Relaxed structures from a DFT study of Si on Ni's site paired with one Ni vacancy in Ni2Si (Pnma)

They can include metastable forms and reference structures, such as a clean host or a free molecule. Learned potentials proposed many of the starting structures, and made any amorphous part.

A periodic cell (Ni94Si49), relaxed in r2SCAN:
143
Lattice="9.8632 0 7.0088 9.8632 0 -7.0088 0 11.0927 -7.0088" pbc="T T T"
Ni 10.068 10.16 -12.575
Ni 9.02 8.309 -10.912
Ni 10.685 6.45 -10.102
Ni 5.769 10.167 -10.076
Ni 10.739 10.17 -10.101
Si 13.234 10.072 -9.829
Si 8.425 6.468 -9.699
Si 8.457 10.173 -9.683
Ni 7.193 8.322 -9.051
Ni 12.111 8.263 -9.069
Ni 4.718 8.315 -8.471
Ni 14.592 8.298 -8.474
Ni 9.651 4.618 -8.436
Ni 9.663 8.362 -8.427
Si 10.903 2.775 -7.822
Si 5.973 6.479 -7.819
Si 10.884 6.478 -7.809
Si 5.943 10.172 -7.793
Si 10.996 10.18 -7.82
Si 15.856 10.104 -7.746
Ni 13.359 10.284 -7.503
Ni 8.21 2.772 -7.422
Ni 8.251 6.49 -7.417
Ni 13.169 6.471 -7.437
Ni 3.311 10.167 -7.45
Ni 8.201 10.184 -7.412
Ni 18.11 10.161 -7.4
Ni 6.553 4.644 -6.598
Ni 11.502 4.63 -6.601
Ni 6.542 8.324 -6.58
Ni 11.503 8.331 -6.596
Ni 16.446 8.271 -6.567
Si 8.838 0.926 -6.191
Si 8.814 4.63 -6.194
Si 13.789 4.619 -6.238
Si 3.899 8.312 -6.233
Si 8.817 8.339 -6.191
Si 13.766 8.341 -6.24
Ni 10.067 2.787 -5.581
Ni 5.139 6.462 -5.572
Ni 10.063 6.477 -5.568
Ni 14.989 6.492 -5.563
Ni 10.07 10.193 -5.597
Ni 5.121 10.158 -5.544
Ni 15.032 10.159 -5.545
Ni 12.518 2.789 -5.018
Ni 2.667 6.458 -4.96
Ni 12.513 6.513 -4.973
Ni 2.648 10.144 -5.02
Ni 12.551 10.166 -4.993
Ni 7.624 2.768 -4.923
Ni 17.458 6.425 -4.933
Ni 7.61 6.475 -4.94
Ni 7.584 10.203 -4.923
Ni 17.485 10.162 -4.911
Si 6.364 0.923 -4.281
Si 11.305 0.924 -4.329
Si 6.378 4.614 -4.302
Si 11.294 4.64 -4.32
Si 1.417 8.298 -4.317
Si 6.376 8.328 -4.293
Si 11.264 8.341 -4.321
Si 16.245 8.31 -4.285
Si 16.197 4.533 -4.211
Ni 4.095 4.614 -3.954
Ni 13.93 4.696 -3.973
Ni 4.105 8.28 -3.953
Ni 9.045 0.922 -3.901
Ni 13.885 0.909 -3.938
Ni 9.029 4.622 -3.904
Ni 8.997 8.34 -3.908
Ni 13.963 8.327 -3.946
Ni 5.77 2.774 -3.071
Ni 10.743 2.77 -3.096
Ni 5.793 6.459 -3.09
Ni 10.689 6.483 -3.094
Ni 15.649 6.459 -3.089
Ni 5.729 10.196 -3.05
Ni 10.691 10.184 -3.103
Si 13.338 2.864 -2.863
Si 3.476 2.786 -2.728
Si 8.462 2.767 -2.679
Si 18.294 2.764 -2.682
Si 3.518 6.449 -2.714
Si 8.425 6.467 -2.69
Si 13.366 6.5 -2.712
Si 8.412 10.191 -2.674
Si 13.343 10.157 -2.72
Ni 2.242 0.926 -2.059
Ni 12.188 0.928 -2.061
Ni 2.246 4.622 -2.077
Ni 12.129 4.649 -2.066
Ni 17.059 4.612 -2.05
Ni 7.185 8.327 -2.055
Ni 12.104 8.325 -2.078
Ni 7.194 0.925 -2.039
Ni 16.939 0.957 -2.005
Ni 7.192 4.612 -2.035
Si 14.574 0.915 -1.764
Ni 4.718 4.622 -1.468
Ni 14.607 4.632 -1.512
Ni 4.724 0.927 -1.448
Ni 9.677 0.929 -1.399
Ni 9.666 4.583 -1.413
Ni 9.647 8.314 -1.437
Si 5.923 2.776 -0.775
Si 11.017 2.771 -0.818
Si 15.825 2.809 -0.828
Si 5.965 6.452 -0.8
Si 10.892 6.458 -0.808
Si 10.893 10.166 -0.809
Ni 13.394 2.663 -0.539
Ni 3.323 2.776 -0.44
Ni 8.19 2.766 -0.414
Ni 8.238 6.447 -0.407
Ni 13.171 6.466 -0.429
Ni 1.625 0.926 0.405
Ni 6.501 0.939 0.448
Ni 11.555 0.931 0.402
Ni 11.528 4.617 0.409
Ni 11.481 8.307 0.408
Ni 16.437 0.917 0.456
Ni 6.501 4.603 0.462
Si 3.921 0.932 0.765
Si 8.789 0.932 0.818
Si 8.794 4.602 0.817
Si 13.795 4.596 0.75
Si 8.841 8.299 0.82
Si 13.798 0.929 0.916
Ni 10.08 2.764 1.397
Ni 15.041 2.772 1.45
Ni 10.065 6.445 1.441
Ni 5.148 2.769 1.608
Ni 12.561 2.777 1.992
Ni 7.616 2.769 2.086
Si 11.3 0.929 2.68
Si 11.289 4.607 2.681
Si 6.333 0.993 2.754
Ni 9.008 0.931 3.107
Ni 13.94 0.925 3.143
Ni 9.018 4.604 3.103
Ni 10.704 2.765 3.903
Ni 9.632 0.925 5.573

A periodic cell (Ni94Si49), relaxed in r2SCAN:
143
Lattice="9.8632 0 7.0088 9.8632 0 -7.0088 0 11.0927 -7.0088" pbc="T T T"
Ni 10.066 10.146 -12.574
Ni 9.02 8.31 -10.919
Ni 10.69 6.46 -10.099
Ni 5.76 10.167 -10.079
Ni 10.751 10.178 -10.108
Si 13.192 10.144 -9.798
Si 8.425 6.468 -9.703
Si 8.475 10.175 -9.693
Ni 7.195 8.329 -9.059
Ni 12.116 8.291 -9.058
Ni 4.719 8.319 -8.459
Ni 14.594 8.296 -8.458
Ni 9.644 4.622 -8.448
Ni 9.666 8.351 -8.436
Si 10.884 2.775 -7.823
Si 5.973 6.484 -7.812
Si 10.887 6.477 -7.812
Si 15.841 10.132 -7.755
Si 5.962 10.171 -7.805
Si 11.006 10.183 -7.838
Ni 13.335 10.26 -7.496
Ni 8.237 2.773 -7.408
Ni 8.247 6.485 -7.421
Ni 13.166 6.471 -7.428
Ni 3.298 10.163 -7.446
Ni 8.228 10.18 -7.428
Ni 18.101 10.168 -7.408
Ni 11.489 4.629 -6.598
Ni 6.576 4.655 -6.577
Ni 6.551 8.328 -6.582
Ni 11.501 8.324 -6.594
Ni 16.439 8.286 -6.577
Si 8.862 0.924 -6.192
Si 8.833 4.635 -6.196
Si 13.764 4.621 -6.214
Si 3.9 8.321 -6.214
Si 8.831 8.334 -6.203
Si 13.766 8.329 -6.221
Ni 10.066 2.796 -5.565
Ni 5.139 6.47 -5.564
Ni 10.07 6.481 -5.562
Ni 15.002 6.471 -5.564
Ni 5.129 10.185 -5.56
Ni 10.083 10.182 -5.594
Ni 15.029 10.162 -5.547
Ni 12.516 2.776 -4.998
Ni 2.653 10.166 -4.998
Ni 12.548 10.165 -5.001
Ni 7.622 2.769 -4.91
Ni 2.67 6.464 -4.948
Ni 7.61 6.484 -4.941
Ni 12.533 6.477 -4.948
Ni 17.473 6.457 -4.941
Ni 7.601 10.169 -4.943
Ni 17.485 10.172 -4.91
Si 6.355 0.924 -4.275
Si 11.333 0.924 -4.315
Si 6.371 4.62 -4.294
Si 11.287 4.636 -4.313
Si 16.215 4.618 -4.302
Si 1.423 8.306 -4.314
Si 6.352 8.323 -4.302
Si 11.286 8.331 -4.317
Si 16.234 8.322 -4.294
Ni 9.073 0.924 -3.905
Ni 13.896 0.924 -3.913
Ni 4.09 4.619 -3.933
Ni 9.02 4.631 -3.91
Ni 13.945 4.631 -3.926
Ni 4.082 8.311 -3.926
Ni 9.011 8.338 -3.913
Ni 13.953 8.322 -3.933
Ni 5.761 2.775 -3.07
Ni 10.751 2.764 -3.1
Ni 15.584 2.773 -3.068
Ni 5.782 6.467 -3.085
Ni 10.69 6.482 -3.09
Ni 15.646 6.475 -3.085
Ni 5.721 10.168 -3.068
Ni 10.692 10.179 -3.104
Si 13.192 2.797 -2.789
Si 3.475 2.781 -2.718
Si 8.475 2.766 -2.685
Si 18.269 2.75 -2.686
Si 3.509 6.46 -2.703
Si 8.425 6.474 -2.694
Si 13.372 6.481 -2.703
Si 8.405 10.191 -2.685
Si 13.338 10.16 -2.718
Ni 2.236 0.925 -2.054
Ni 7.204 0.924 -2.056
Ni 2.244 4.621 -2.071
Ni 7.195 4.612 -2.05
Ni 17.046 4.613 -2.062
Ni 7.183 8.328 -2.062
Ni 12.108 8.32 -2.071
Ni 16.896 0.924 -1.988
Ni 12.116 4.65 -2.049
Si 14.446 0.924 -1.711
Ni 4.719 4.622 -1.451
Ni 4.723 0.924 -1.441
Ni 9.715 0.924 -1.432
Ni 9.665 4.59 -1.427
Ni 14.594 4.646 -1.449
Ni 9.644 8.32 -1.439
Si 5.962 2.77 -0.796
Si 11.007 2.759 -0.829
Si 5.973 6.457 -0.804
Si 10.887 6.465 -0.803
Si 10.884 10.166 -0.814
Si 15.84 2.81 -0.747
Ni 13.336 2.682 -0.486
Ni 3.298 2.778 -0.437
Ni 8.228 2.761 -0.42
Ni 8.247 6.457 -0.413
Ni 13.166 6.47 -0.419
Ni 1.584 0.924 0.401
Ni 6.557 0.924 0.422
Ni 11.544 0.925 0.381
Ni 6.551 4.613 0.427
Ni 11.501 4.618 0.415
Ni 11.488 8.313 0.41
Ni 16.456 0.924 0.478
Si 3.875 0.924 0.766
Si 8.833 0.924 0.793
Si 8.831 4.607 0.806
Si 13.767 4.613 0.788
Si 8.833 8.307 0.813
Si 13.788 0.924 0.893
Ni 5.129 2.756 1.449
Ni 10.083 2.76 1.414
Ni 10.07 6.46 1.446
Ni 15.029 2.78 1.462
Ni 12.548 2.776 2.008
Ni 7.601 2.772 2.066
Si 6.36 0.924 2.698
Si 11.306 0.924 2.684
Si 11.286 4.611 2.692
Ni 9.006 0.924 3.084
Ni 13.93 0.924 3.135
Ni 9.011 4.604 3.095
Ni 10.692 2.762 3.905
Ni 9.614 0.924 5.548

A periodic cell (Ni94Si49), relaxed in r2SCAN:
143
Lattice="9.8632 0 7.0088 9.8632 0 -7.0088 0 11.0927 -7.0088" pbc="T T T"
Ni 10.066 10.145 -12.579
Ni 9.026 8.322 -10.924
Ni 10.692 6.459 -10.111
Ni 5.757 10.174 -10.087
Ni 10.754 10.191 -10.116
Si 13.245 10.077 -9.829
Si 8.424 6.474 -9.709
Si 8.475 10.185 -9.696
Ni 7.198 8.34 -9.064
Ni 12.109 8.277 -9.071
Ni 9.645 4.627 -8.463
Ni 4.723 8.312 -8.474
Ni 14.587 8.301 -8.475
Ni 9.659 8.36 -8.441
Si 10.865 2.774 -7.792
Si 5.994 6.482 -7.822
Si 10.877 6.489 -7.82
Si 15.848 10.118 -7.764
Si 5.943 10.172 -7.806
Si 10.976 10.177 -7.825
Ni 3.308 10.156 -7.457
Ni 13.332 10.271 -7.494
Ni 8.268 2.775 -7.397
Ni 8.266 6.484 -7.422
Ni 13.161 6.476 -7.436
Ni 8.209 10.184 -7.424
Ni 18.105 10.168 -7.407
Ni 11.463 4.641 -6.598
Ni 6.612 4.659 -6.579
Ni 6.549 8.325 -6.59
Ni 11.505 8.332 -6.599
Ni 16.44 8.283 -6.583
Si 8.86 0.929 -6.186
Si 8.878 4.626 -6.191
Si 13.732 4.625 -6.211
Si 3.901 8.31 -6.236
Si 8.819 8.339 -6.202
Si 13.766 8.336 -6.237
Ni 5.144 6.458 -5.581
Ni 10.072 6.501 -5.566
Ni 14.996 6.477 -5.57
Ni 5.125 10.168 -5.556
Ni 10.073 10.183 -5.592
Ni 15.027 10.166 -5.559
Ni 10.133 2.779 -5.509
Ni 2.667 6.457 -4.961
Ni 12.527 6.465 -4.961
Ni 2.65 10.166 -5.024
Ni 12.55 10.165 -4.993
Ni 7.627 2.769 -4.917
Ni 7.619 6.467 -4.939
Ni 17.471 6.462 -4.946
Ni 7.595 10.179 -4.928
Ni 17.483 10.188 -4.918
Si 6.345 0.931 -4.3
Si 11.369 0.986 -4.334
Si 6.368 4.614 -4.301
Si 11.35 4.574 -4.324
Si 16.207 4.619 -4.302
Si 1.429 8.311 -4.321
Si 6.37 8.315 -4.306
Si 11.29 8.324 -4.321
Si 16.24 8.332 -4.301
Ni 4.097 8.28 -3.958
Ni 9.075 0.933 -3.907
Ni 13.872 0.92 -3.945
Ni 4.086 4.613 -3.94
Ni 9.054 4.615 -3.908
Ni 13.94 4.658 -3.942
Ni 9.014 8.331 -3.919
Ni 13.956 8.322 -3.949
Ni 5.754 2.774 -3.07
Ni 10.74 2.767 -3.064
Ni 15.526 2.766 -3.057
Ni 5.779 6.459 -3.094
Ni 10.703 6.461 -3.108
Ni 15.658 6.488 -3.092
Ni 5.719 10.172 -3.058
Ni 10.708 10.174 -3.106
Si 13.185 2.841 -2.899
Si 3.466 2.786 -2.702
Si 8.447 2.768 -2.685
Si 18.308 2.76 -2.679
Si 3.508 6.453 -2.71
Si 8.442 6.461 -2.7
Si 13.381 6.491 -2.709
Si 8.426 10.181 -2.684
Si 13.335 10.155 -2.724
Ni 7.192 0.922 -2.061
Ni 12.195 0.927 -2.054
Ni 2.244 4.627 -2.055
Ni 7.188 4.616 -2.052
Ni 12.126 4.65 -2.065
Ni 17.051 4.605 -2.082
Ni 7.186 8.32 -2.071
Ni 12.107 8.31 -2.078
Ni 2.242 0.923 -2.035
Ni 16.963 0.938 -2.037
Si 14.562 0.931 -1.739
Ni 4.705 4.615 -1.451
Ni 14.604 4.664 -1.457
Ni 4.714 0.934 -1.442
Ni 9.676 0.934 -1.404
Ni 9.659 4.583 -1.415
Ni 9.644 8.314 -1.448
Si 5.934 2.774 -0.786
Si 10.996 2.771 -0.789
Si 15.862 2.836 -0.76
Si 5.958 6.456 -0.808
Si 10.883 6.459 -0.817
Si 10.888 10.154 -0.816
Ni 13.361 2.675 -0.512
Ni 3.268 2.78 -0.393
Ni 8.2 2.764 -0.411
Ni 8.237 6.453 -0.42
Ni 13.16 6.466 -0.43
Ni 1.594 0.911 0.407
Ni 6.526 0.932 0.423
Ni 11.536 0.923 0.41
Ni 16.439 0.929 0.43
Ni 6.527 4.609 0.43
Ni 11.509 4.621 0.413
Ni 11.484 8.304 0.403
Si 3.873 0.923 0.762
Si 8.8 0.929 0.815
Si 8.803 4.607 0.812
Si 13.769 4.603 0.771
Si 8.835 8.304 0.807
Si 13.787 0.932 0.913
Ni 10.072 2.765 1.422
Ni 15.035 2.785 1.448
Ni 10.067 6.455 1.436
Ni 5.072 2.769 1.474
Ni 12.554 2.779 2.005
Ni 7.587 2.768 2.09
Si 6.321 0.93 2.689
Si 11.311 0.928 2.694
Si 11.291 4.609 2.692
Ni 9.021 0.926 3.093
Ni 13.925 0.932 3.146
Ni 9.017 4.609 3.088
Ni 10.718 2.766 3.917
Ni 9.63 0.916 5.557

A periodic cell (Ni94Si49), relaxed in r2SCAN:
143
Lattice="9.8632 0 7.0088 9.8632 0 -7.0088 0 11.0927 -7.0088" pbc="T T T"
Ni 10.062 10.186 -12.578
Ni 9.02 8.321 -10.92
Ni 10.671 6.455 -10.103
Ni 5.765 10.18 -10.093
Ni 10.748 10.174 -10.099
Si 13.25 10.079 -9.811
Si 8.403 6.471 -9.702
Si 8.465 10.181 -9.7
Ni 7.197 8.347 -9.068
Ni 12.106 8.27 -9.065
Ni 4.728 8.3 -8.473
Ni 14.582 8.297 -8.472
Ni 9.638 4.614 -8.448
Ni 9.656 8.338 -8.434
Si 10.904 2.776 -7.816
Si 5.91 6.413 -7.823
Si 10.882 6.47 -7.813
Si 15.841 10.1 -7.774
Si 5.961 10.161 -7.816
Si 10.969 10.166 -7.81
Ni 3.313 10.16 -7.453
Ni 13.326 10.264 -7.481
Ni 8.194 2.783 -7.41
Ni 8.229 6.477 -7.422
Ni 13.166 6.47 -7.429
Ni 8.228 10.178 -7.425
Ni 18.095 10.17 -7.414
Ni 11.487 4.628 -6.591
Ni 6.543 8.303 -6.605
Ni 11.503 8.318 -6.591
Ni 16.445 8.28 -6.582
Ni 6.61 4.672 -6.532
Si 8.769 0.935 -6.19
Si 8.87 4.627 -6.201
Si 13.776 4.628 -6.22
Si 3.897 8.312 -6.233
Si 8.81 8.323 -6.201
Si 13.766 8.335 -6.231
Ni 10.068 2.76 -5.571
Ni 5.139 6.456 -5.581
Ni 10.075 6.486 -5.557
Ni 15.004 6.481 -5.56
Ni 5.137 10.163 -5.567
Ni 10.072 10.168 -5.582
Ni 15.022 10.166 -5.56
Ni 12.528 2.789 -5.016
Ni 2.659 6.47 -4.958
Ni 17.48 6.473 -4.953
Ni 2.658 10.149 -5.012
Ni 12.545 10.169 -4.986
Ni 7.615 2.776 -4.913
Ni 7.619 6.473 -4.927
Ni 12.541 6.474 -4.95
Ni 7.605 10.164 -4.936
Ni 17.477 10.187 -4.932
Si 6.348 0.933 -4.328
Si 11.326 0.925 -4.316
Si 6.356 4.62 -4.273
Si 11.309 4.631 -4.303
Si 16.251 4.623 -4.279
Si 1.416 8.306 -4.315
Si 6.364 8.314 -4.318
Si 11.303 8.326 -4.308
Si 16.24 8.338 -4.304
Ni 4.096 8.28 -3.955
Ni 9.056 0.93 -3.915
Ni 13.908 0.915 -3.92
Ni 4.07 4.619 -3.933
Ni 9.045 4.62 -3.91
Ni 13.988 4.66 -3.919
Ni 9.027 8.327 -3.917
Ni 13.958 8.327 -3.943
Ni 5.757 2.767 -3.079
Ni 10.759 2.77 -3.086
Ni 15.589 2.756 -3.057
Ni 5.776 6.469 -3.089
Ni 10.708 6.475 -3.085
Ni 15.666 6.491 -3.09
Ni 5.718 10.167 -3.069
Ni 10.705 10.176 -3.097
Si 13.254 2.856 -2.819
Si 3.474 2.785 -2.716
Si 8.475 2.771 -2.683
Si 18.261 2.77 -2.678
Si 3.504 6.454 -2.707
Si 8.445 6.466 -2.692
Si 13.404 6.484 -2.697
Si 8.435 10.173 -2.685
Si 13.347 10.158 -2.719
Ni 2.241 0.926 -2.055
Ni 7.201 0.929 -2.072
Ni 2.238 4.624 -2.065
Ni 7.189 8.321 -2.073
Ni 12.12 8.316 -2.063
Ni 12.214 0.925 -2.023
Ni 16.978 0.908 -2.045
Ni 7.197 4.613 -2.05
Ni 16.99 4.627 -2.009
Ni 12.16 4.665 -2.042
Si 14.584 0.955 -1.705
Ni 4.72 4.624 -1.461
Ni 4.729 0.922 -1.448
Ni 9.687 0.93 -1.422
Ni 9.673 4.598 -1.418
Ni 9.656 8.318 -1.441
Si 5.957 2.775 -0.799
Si 10.996 2.777 -0.803
Si 15.775 2.944 -0.774
Si 5.973 6.459 -0.809
Si 10.921 6.463 -0.803
Si 10.891 10.174 -0.807
Ni 13.352 2.719 -0.487
Ni 3.321 2.78 -0.437
Ni 8.222 2.765 -0.415
Ni 8.248 6.46 -0.418
Ni 13.209 6.451 -0.424
Ni 1.633 0.926 0.409
Ni 6.547 0.922 0.407
Ni 11.515 0.922 0.416
Ni 16.34 0.953 0.368
Ni 6.537 4.618 0.432
Ni 11.542 4.619 0.413
Ni 11.476 8.322 0.412
Si 3.912 0.92 0.764
Si 8.826 0.924 0.81
Si 8.812 4.613 0.811
Si 13.794 4.615 0.777
Si 8.849 8.317 0.808
Si 13.768 0.937 0.913
Ni 10.075 2.777 1.415
Ni 15.018 2.807 1.444
Ni 10.073 6.452 1.431
Ni 5.134 2.767 1.466
Ni 12.539 2.768 2.027
Ni 7.603 2.765 2.067
Si 6.354 0.914 2.676
Si 11.288 0.928 2.696
Si 11.279 4.613 2.689
Ni 9.003 0.927 3.103
Ni 13.937 0.928 3.139
Ni 8.99 4.612 3.104
Ni 10.681 2.771 3.914
Ni 9.629 0.938 5.585

A periodic cell (Ni94Si49), relaxed in r2SCAN:
143
Lattice="9.8632 0 7.0088 9.8632 0 -7.0088 0 11.0927 -7.0088" pbc="T T T"
Ni 10.069 10.174 -12.574
Ni 9.021 8.321 -10.915
Ni 10.689 6.455 -10.097
Ni 5.757 10.179 -10.095
Ni 10.755 10.18 -10.092
Si 13.224 10.076 -9.829
Si 8.424 6.468 -9.705
Si 8.472 10.182 -9.685
Ni 7.196 8.335 -9.063
Ni 12.109 8.267 -9.059
Ni 4.723 8.314 -8.479
Ni 14.583 8.286 -8.473
Ni 9.644 4.615 -8.441
Ni 9.657 8.351 -8.427
Si 10.898 2.774 -7.807
Si 5.965 6.475 -7.825
Si 10.879 6.473 -7.809
Si 15.863 10.073 -7.768
Si 5.956 10.168 -7.816
Si 10.978 10.171 -7.807
Ni 3.322 10.164 -7.458
Ni 13.351 10.278 -7.494
Ni 8.231 2.771 -7.401
Ni 8.244 6.477 -7.421
Ni 13.161 6.466 -7.435
Ni 8.218 10.183 -7.414
Ni 18.104 10.174 -7.404
Ni 11.484 4.629 -6.594
Ni 6.581 4.658 -6.587
Ni 6.54 8.315 -6.591
Ni 11.501 8.321 -6.592
Ni 16.451 8.267 -6.575
Si 8.802 0.93 -6.171
Si 8.838 4.624 -6.184
Si 13.769 4.625 -6.225
Si 3.907 8.304 -6.239
Si 8.808 8.327 -6.197
Si 13.768 8.338 -6.241
Ni 5.123 6.437 -5.578
Ni 10.067 6.479 -5.561
Ni 14.998 6.476 -5.575
Ni 5.131 10.162 -5.561
Ni 10.066 10.165 -5.576
Ni 15.016 10.177 -5.56
Ni 10.075 2.773 -5.546
Ni 12.53 2.798 -5.003
Ni 2.657 6.472 -4.962
Ni 12.53 6.485 -4.957
Ni 2.655 10.147 -5.024
Ni 12.547 10.156 -5.008
Ni 7.619 2.765 -4.9
Ni 7.607 6.469 -4.936
Ni 17.471 6.453 -4.939
Ni 7.595 10.183 -4.909
Ni 17.478 10.187 -4.917
Si 6.335 0.93 -4.314
Si 11.333 0.931 -4.312
Si 6.354 4.613 -4.302
Si 11.305 4.631 -4.303
Si 16.209 4.611 -4.3
Si 1.419 8.309 -4.312
Si 6.359 8.319 -4.308
Si 11.292 8.332 -4.316
Si 16.239 8.33 -4.299
Ni 4.06 4.606 -3.97
Ni 4.091 8.277 -3.956
Ni 13.959 8.327 -3.951
Ni 9.073 0.929 -3.894
Ni 13.852 0.931 -3.928
Ni 9.046 4.619 -3.898
Ni 13.94 4.655 -3.934
Ni 9.019 8.326 -3.919
Ni 5.749 2.769 -3.081
Ni 5.775 6.458 -3.098
Ni 10.691 6.488 -3.094
Ni 15.655 6.479 -3.096
Ni 5.689 10.178 -3.053
Ni 10.725 10.178 -3.1
Ni 10.786 2.766 -3.047
Ni 15.53 2.755 -3.016
Si 3.465 2.782 -2.739
Si 8.493 2.767 -2.664
Si 18.318 2.758 -2.67
Si 13.233 2.87 -2.73
Si 3.505 6.444 -2.717
Si 8.433 6.464 -2.692
Si 13.384 6.496 -2.708
Si 8.46 10.173 -2.681
Si 13.339 10.165 -2.738
Ni 2.25 0.929 -2.053
Ni 7.201 0.928 -2.068
Ni 17.014 0.909 -2.069
Ni 2.246 4.617 -2.065
Ni 7.196 4.608 -2.06
Ni 17.047 4.606 -2.075
Ni 7.187 8.327 -2.076
Ni 12.115 8.319 -2.068
Ni 12.24 0.949 -1.988
Ni 12.109 4.69 -2.029
Si 14.615 0.891 -1.75
Ni 4.725 0.921 -1.475
Ni 4.718 4.626 -1.475
Ni 14.573 4.621 -1.454
Ni 9.698 0.952 -1.391
Ni 9.667 4.558 -1.405
Ni 9.646 8.331 -1.44
Si 5.937 2.772 -0.8
Si 11.126 2.78 -0.762
Si 15.838 2.83 -0.751
Si 5.98 6.454 -0.818
Si 10.865 6.474 -0.804
Si 10.903 10.17 -0.803
Ni 3.324 2.778 -0.443
Ni 8.188 2.761 -0.398
Ni 8.258 6.452 -0.412
Ni 13.163 6.458 -0.427
Ni 1.633 0.928 0.413
Ni 6.535 0.922 0.416
Ni 11.536 0.906 0.424
Ni 16.378 0.923 0.386
Ni 6.541 4.615 0.422
Ni 11.472 4.655 0.434
Ni 11.484 8.312 0.41
Si 13.731 4.544 0.713
Si 3.922 0.924 0.755
Si 8.812 0.927 0.819
Si 13.793 1.005 0.806
Si 8.817 4.604 0.817
Si 8.843 8.317 0.815
Ni 10.081 2.762 1.413
Ni 15.027 2.794 1.432
Ni 5.134 2.771 1.474
Ni 10.057 6.473 1.463
Ni 12.565 2.782 1.905
Ni 7.596 2.759 2.114
Si 6.307 0.924 2.687
Si 11.331 0.932 2.691
Si 11.307 4.607 2.7
Ni 9.05 0.924 3.096
Ni 13.904 0.935 3.088
Ni 9.029 4.605 3.095
Ni 10.723 2.766 3.909
Ni 9.645 0.926 5.586

A periodic cell (Ni94Si49), relaxed in r2SCAN:
143
Lattice="9.8632 0 7.0088 9.8632 0 -7.0088 0 11.0927 -7.0088" pbc="T T T"
Ni 10.081 10.169 -12.588
Ni 9.02 8.309 -10.926
Ni 10.681 6.454 -10.093
Ni 5.782 10.168 -10.092
Ni 10.693 10.156 -10.099
Si 8.406 6.457 -9.712
Si 8.423 10.155 -9.704
Si 13.322 10.053 -9.629
Ni 7.186 8.314 -9.056
Ni 12.091 8.251 -9.053
Ni 9.643 4.622 -8.448
Ni 4.723 8.333 -8.448
Ni 9.648 8.312 -8.446
Ni 14.578 8.297 -8.435
Si 10.882 2.777 -7.816
Si 5.961 6.478 -7.811
Si 10.901 6.455 -7.804
Si 5.965 10.178 -7.803
Si 10.908 10.162 -7.82
Si 15.808 10.165 -7.813
Ni 8.223 2.772 -7.434
Ni 13.172 6.436 -7.402
Ni 8.232 6.465 -7.425
Ni 3.328 10.178 -7.4
Ni 8.242 10.169 -7.427
Ni 13.188 10.163 -7.392
Ni 18.084 10.172 -7.422
Ni 6.543 4.619 -6.613
Ni 11.522 4.612 -6.584
Ni 6.543 8.33 -6.584
Ni 11.484 8.314 -6.583
Ni 16.41 8.313 -6.592
Si 8.816 0.929 -6.205
Si 13.834 4.549 -6.191
Si 8.812 4.619 -6.199
Si 3.926 8.345 -6.19
Si 8.836 8.315 -6.205
Si 13.762 8.299 -6.194
Ni 10.092 2.781 -5.574
Ni 15.003 6.446 -5.56
Ni 5.145 6.474 -5.558
Ni 10.077 6.455 -5.571
Ni 10.081 10.188 -5.58
Ni 15.01 10.16 -5.555
Ni 5.124 10.257 -5.517
Ni 7.614 2.789 -4.958
Ni 17.469 10.154 -4.952
Ni 12.686 2.627 -4.939
Ni 2.671 6.468 -4.939
Ni 7.614 6.473 -4.939
Ni 12.536 6.491 -4.944
Ni 17.463 6.454 -4.948
Ni 7.624 10.105 -4.949
Ni 2.702 10.232 -4.868
Ni 12.543 10.171 -4.944
Si 11.156 0.922 -4.369
Si 6.378 0.924 -4.313
Si 6.37 4.629 -4.32
Si 11.355 4.601 -4.313
Si 16.156 4.609 -4.327
Si 1.432 8.314 -4.304
Si 6.342 8.315 -4.299
Si 11.3 8.329 -4.305
Si 16.233 8.31 -4.304
Ni 8.953 0.926 -3.912
Si 14.031 0.9 -3.898
Ni 4.099 4.621 -3.926
Ni 9.063 4.624 -3.922
Ni 13.898 4.644 -3.92
Ni 4.077 8.299 -3.913
Ni 9.043 8.311 -3.915
Ni 13.962 8.328 -3.916
Ni 15.542 2.709 -3.18
Ni 5.799 2.778 -3.105
Ni 10.735 2.775 -3.105
Ni 5.774 6.464 -3.08
Ni 10.712 6.479 -3.093
Ni 15.638 6.47 -3.084
Ni 5.75 10.193 -3.094
Ni 10.706 10.178 -3.091
Si 3.518 2.775 -2.725
Si 8.439 2.787 -2.695
Si 18.313 2.771 -2.704
Si 13.281 2.876 -2.652
Si 3.51 6.446 -2.682
Si 8.448 6.469 -2.698
Si 13.37 6.501 -2.683
Si 8.437 10.164 -2.694
Si 13.371 10.175 -2.692
Ni 12.153 0.907 -2.184
Ni 2.265 0.931 -2.071
Ni 7.195 0.92 -2.052
Ni 2.249 4.61 -2.066
Ni 7.198 4.635 -2.066
Ni 17.031 4.584 -2.094
Ni 7.191 8.318 -2.063
Ni 17.065 0.932 -2.039
Ni 12.092 4.693 -2.029
Ni 12.119 8.337 -2.049
Ni 4.735 0.944 -1.485
Ni 14.565 0.918 -1.548
Ni 14.579 4.632 -1.453
Ni 9.674 0.932 -1.445
Ni 4.726 4.616 -1.439
Ni 9.65 4.608 -1.428
Ni 9.656 8.337 -1.43
Si 5.94 2.784 -0.817
Si 10.921 2.775 -0.813
Si 15.805 2.769 -0.843
Si 5.98 6.464 -0.801
Si 10.888 6.481 -0.795
Si 10.925 10.172 -0.808
Ni 3.293 2.799 -0.446
Ni 8.205 2.768 -0.416
Ni 13.201 2.767 -0.403
Ni 8.252 6.478 -0.418
Ni 13.172 6.495 -0.397
Ni 1.658 0.93 0.403
Ni 11.526 0.923 0.385
Ni 16.39 0.929 0.401
Ni 6.5 0.959 0.405
Ni 6.528 4.606 0.409
Ni 11.489 4.624 0.426
Ni 11.503 8.326 0.432
Si 3.982 0.995 0.69
Si 8.79 0.928 0.799
Si 13.797 0.923 0.802
Si 8.81 4.615 0.804
Si 13.764 4.632 0.8
Si 8.819 8.32 0.81
Ni 10.076 2.754 1.423
Ni 15.014 2.781 1.441
Ni 10.068 6.471 1.443
Ni 7.588 2.829 2.057
Ni 12.545 2.771 2.051
Si 6.586 0.915 2.699
Si 11.298 0.925 2.676
Si 11.295 4.617 2.698
Ni 9.018 0.923 3.086
Ni 13.964 0.922 3.078
Ni 9.033 4.619 3.084
Ni 10.711 2.765 3.912
Ni 9.662 0.917 5.576
